Crystal record: KAgPo (P4/nmm)

The starting structure is a guess, made by putting other elements into another crystal's structure, with its cell estimated from like compounds, by learned potentials and a fit to DFT's volumes.

We optimised the atoms and lattice with plane-wave r2SCAN in our DFT code, keeping the symmetry. For comparison we relaxed it with the hybrid HSE06 (our DFT code) and PBEsol (VASP).

Computing times, on virtual CPUs of a shared Intel Xeon server
Method | k-points | One run
r2SCAN (our DFT code) | 5×5×3 | 67 s on 1 CPU
r2SCAN (VASP) | 5×5×3 | not given
PBEsol (VASP) | 5×5×3 | not given
rSCAN (VASP) | 5×5×3 | not given
M06-SX (VASP) | 3×3×2 | not given
HSE06 (our DFT code) | 4×4×2 | 1.7 min on 2 CPUs
One run is the wall time to compute the 6-atom cell from scratch, at fixed geometry with those k-points, plus any analysis of its bands, orbitals and charges, which differs between methods. Semilocal runs correct the energies, forces and stresses of HSE06 (our DFT code) for a coarse k-mesh, and a single run's time leaves them out.

Spin-orbit coupling splits the 6p bands of Po by 2 eV or more, so the gaps, masses and densities of states of a method without it are rough. The HSE06 k-mesh is coarse, which can put its gap about 0.1 eV off.

The crystal is tetragonal (P4/nmm). Its primitive cell in extended XYZ format, in Å:
6
Lattice="4.9512 0 0 0 4.9512 0 0 0 8.0296" pbc="T T T"
K 2.476 0 2.578
K 0 2.476 5.452
Ag 0 0 0
Ag 2.476 2.476 0
Po 2.476 0 6.299
Po 0 2.476 1.731

Band gap (eV): r2SCAN gives 0.55, HSE06 gives 0.76, PBEsol gives 0.00
Formation energy (eV/atom): r2SCAN gives −0.609, HSE06 gives −0.633, PBEsol gives −0.455
Volume per atom (Å³): r2SCAN gives 32.81, HSE06 gives 33.24, PBEsol gives 31.48
Harmonic-mean electron mass (m_e): r2SCAN gives 0.088, HSE06 gives 0.096
Harmonic-mean hole mass (m_e): r2SCAN gives 0.22, HSE06 gives 0.24
Highest TO phonon at Γ (cm⁻¹): r2SCAN gives 119, PBEsol gives 121

In r2SCAN the gap is direct; the valence edge is mainly Po p.

At 0 K, r2SCAN finds no imaginary vibration at the zone centre, though PBEsol finds a vibration that is very soft or unstable.